Relaxed structures: Fm-3m Pd(111) on R-3m LaSb5O12(10-14)

11 cells of Pd(111) on 1 of LaSb5O12(10-14), with [2-31] along [1-210]; the film is strained by +3.2% and −2.1% in the plane and −0.3% along its normal. The learned potential PET-MAD placed the film on the substrate, for up to three pairs of terminations. DFT then relaxed up to 6 Å on each side of the interface, with the rest of the substrate held and the rest of the film rigid, and the same atoms of each slab alone.

The interface (La6O72Pd66Sb30), relaxed in r2SCAN+rVV10:
174
Lattice="7.285 0 0 0 10.0328 0 0 0 48" pbc="T T F"
O 6.77 6.853 7.024
Sb 1.395 6.345 7.308
O 0.045 0.133 7.925
Sb 0.007 2.056 7.993
O 6.149 7.578 8.11
O 1.693 7.929 8.358
O 1.347 5.138 8.896
Sb 0.101 8.704 9.223
O 1.456 2.24 9.299
O 5.78 2.18 9.255
O 5.606 5.07 9.294
La 3.761 3.837 9.504
O 3.626 1.197 10.258
Sb 7.187 5.265 10.403
O 5.926 9.453 10.395
O 1.364 9.505 10.531
O 0.037 7.252 10.609
Sb 5.441 1.246 10.993
Sb 1.82 1.316 11.032
O 3.579 5.37 11.398
Sb 3.642 7.369 11.399
O 4.994 3.119 11.582
O 2.269 3.16 11.584
O 7.256 1.448 11.745
O 5.054 0.375 12.73
O 5.095 7.429 12.73
La 0.008 8.916 12.711
O 2.187 0.461 12.788
Sb 3.637 3.921 12.781
O 2.218 7.477 12.758
O 0 6.421 13.73
O 2.272 4.724 13.933
O 5.013 4.724 13.933
Sb 3.642 0.519 14.137
O 3.642 2.501 14.136
Sb 1.821 6.568 14.479
Sb 5.464 6.568 14.479
O 0 0.602 14.821
Sb 0 2.583 14.82
O 1.371 8.411 15.024
O 5.914 8.411 15.024
O 3.642 6.715 15.227
O 1.438 2.691 16.179
O 5.847 2.691 16.179
La 3.642 4.196 16.198
O 1.438 5.702 16.216
O 5.847 5.702 16.216
Sb 0 9.213 16.198
O 3.642 1.678 17.168
O 1.371 10.014 17.372
O 5.914 10.014 17.372
Sb 0 5.809 17.576
O 0 7.791 17.574
Sb 1.821 1.825 17.917
Sb 5.464 1.825 17.917
O 3.642 5.891 18.259
Sb 3.642 7.873 18.258
O 2.272 3.668 18.462
O 5.013 3.668 18.462
O 0 1.972 18.666
Sb 3.642 4.47 19.636
O 2.204 7.98 19.617
O 5.081 7.98 19.617
La 0 9.486 19.636
O 2.204 0.959 19.655
O 5.081 0.959 19.655
O 0 6.968 20.606
O 2.272 5.271 20.81
O 5.013 5.271 20.81
Sb 3.642 1.066 21.014
O 3.642 3.048 21.012
Sb 1.821 7.114 21.355
Sb 5.464 7.114 21.355
O 0 1.149 21.698
Sb 0 3.13 21.697
O 1.371 8.958 21.9
O 5.914 8.958 21.9
O 3.642 7.261 22.104
O 5.794 3.18 23.023
O 1.375 3.33 23.085
La 3.635 4.747 23.124
O 1.456 6.226 23.089
O 5.848 6.287 23.127
Sb 0.015 9.761 23.061
O 3.519 2.187 24.041
O 5.887 0.475 24.181
O 1.315 0.604 24.26
Sb 0.041 6.374 24.434
O 0.212 8.348 24.45
Sb 5.345 2.3 24.757
Sb 1.705 2.462 24.814
O 4.834 4.136 25.265
O 2.195 4.256 25.407
Sb 3.807 8.425 25.413
O 7.131 2.486 25.532
O 3.528 6.472 25.633
La 0.047 0.064 26.435
O 4.953 1.156 26.373
O 5.575 8.349 26.372
O 1.931 1.689 26.597
Sb 3.612 4.808 26.737
O 2.758 9.294 26.867
O 5.389 5.242 27.581
Sb 3.453 1.091 27.677
O 3.838 3.134 27.769
Sb 6.177 7.019 27.813
O 2.314 5.411 28.099
O 4.339 7.506 28.477
Pd 1.284 4.436 29.748
Pd 3.166 6.393 29.742
Pd 7.216 9.958 29.696
Pd 1.898 1.672 29.799
Pd 6.624 2.563 29.814
Pd 0.492 7.238 29.831
Pd 2.497 9.082 29.836
Pd 4.609 0.821 29.903
Pd 3.893 3.46 29.87
Pd 5.902 5.168 29.851
Pd 5.19 8.318 30.104
Pd 6.994 4.177 32.034
Pd 1.652 5.996 32.029
Pd 2.977 0.524 32.117
Pd 0.342 1.44 32.075
Pd 4.996 2.384 32.113
Pd 2.316 3.261 32.069
Pd 4.284 5.098 32.056
Pd 6.275 6.88 32.112
Pd 3.578 7.809 32.132
Pd 0.956 8.746 32.077
Pd 5.648 9.68 32.173
Pd 1.372 0.268 34.314
Pd 6.022 1.195 34.333
Pd 3.377 2.1 34.302
Pd 0.732 3.012 34.297
Pd 5.377 3.935 34.304
Pd 2.719 4.831 34.299
Pd 0.077 5.729 34.296
Pd 4.7 6.642 34.316
Pd 2.032 7.557 34.312
Pd 6.685 8.459 34.33
Pd 4.028 9.383 34.334
Pd 7.089 0.007 36.532
Pd 4.44 0.919 36.532
Pd 1.791 1.831 36.532
Pd 6.427 2.743 36.532
Pd 3.778 3.655 36.532
Pd 1.129 4.567 36.532
Pd 5.765 5.479 36.532
Pd 3.116 6.391 36.532
Pd 0.467 7.303 36.532
Pd 5.103 8.216 36.532
Pd 2.454 9.128 36.532
Pd 2.845 0.657 38.739
Pd 0.196 1.569 38.739
Pd 4.832 2.481 38.739
Pd 2.183 3.393 38.739
Pd 6.819 4.305 38.739
Pd 4.17 5.217 38.739
Pd 1.52 6.129 38.739
Pd 6.156 7.041 38.739
Pd 3.507 7.953 38.739
Pd 0.858 8.865 38.739
Pd 5.494 9.777 38.739
Pd 1.245 0.401 40.979
Pd 5.881 1.313 40.979
Pd 3.232 2.225 40.979
Pd 0.583 3.137 40.979
Pd 5.218 4.049 40.979
Pd 2.569 4.961 40.979
Pd 7.205 5.873 40.979
Pd 4.556 6.785 40.979
Pd 1.907 7.697 40.979
Pd 6.543 8.609 40.979
Pd 3.894 9.521 40.979

The strained slab of Fm-3m Pd(111) alone (Pd66), relaxed in r2SCAN+rVV10:
66
Lattice="7.285 0 0 0 10.0328 0 0 0 25.6" pbc="T T F"
Pd 4.57 0.766 7.245
Pd 1.92 1.679 7.245
Pd 6.556 2.592 7.243
Pd 3.906 3.504 7.245
Pd 1.257 4.417 7.245
Pd 5.893 5.329 7.244
Pd 3.244 6.241 7.245
Pd 0.596 7.153 7.244
Pd 5.232 8.064 7.244
Pd 2.582 8.977 7.243
Pd 7.218 9.89 7.243
Pd 2.966 0.511 9.486
Pd 0.317 1.425 9.485
Pd 4.952 2.335 9.486
Pd 2.304 3.247 9.485
Pd 6.938 4.159 9.485
Pd 4.289 5.072 9.485
Pd 1.64 5.983 9.485
Pd 6.276 6.895 9.485
Pd 3.627 7.808 9.485
Pd 0.978 8.72 9.484
Pd 5.616 9.632 9.486
Pd 1.368 0.248 11.696
Pd 6.005 1.161 11.697
Pd 3.355 2.072 11.697
Pd 0.706 2.986 11.697
Pd 5.342 3.897 11.697
Pd 2.693 4.809 11.697
Pd 0.043 5.721 11.697
Pd 4.679 6.634 11.697
Pd 2.03 7.545 11.696
Pd 6.667 8.457 11.697
Pd 4.018 9.369 11.697
Pd 4.412 0.895 13.911
Pd 1.763 1.807 13.911
Pd 6.399 2.72 13.911
Pd 3.75 3.632 13.911
Pd 1.101 4.544 13.911
Pd 5.737 5.456 13.911
Pd 3.087 6.368 13.911
Pd 0.438 7.28 13.911
Pd 5.074 8.192 13.911
Pd 2.425 9.104 13.911
Pd 7.061 10.016 13.911
Pd 2.816 0.633 16.118
Pd 0.167 1.545 16.118
Pd 4.803 2.457 16.118
Pd 2.154 3.369 16.118
Pd 6.79 4.281 16.118
Pd 4.141 5.193 16.118
Pd 1.492 6.106 16.118
Pd 6.128 7.018 16.118
Pd 3.479 7.93 16.118
Pd 0.83 8.842 16.118
Pd 5.466 9.754 16.118
Pd 1.216 0.377 18.357
Pd 5.852 1.289 18.357
Pd 3.203 2.201 18.357
Pd 0.554 3.114 18.357
Pd 5.19 4.026 18.357
Pd 2.541 4.938 18.357
Pd 7.177 5.85 18.357
Pd 4.528 6.762 18.357
Pd 1.879 7.674 18.357
Pd 6.515 8.586 18.357
Pd 3.866 9.498 18.357
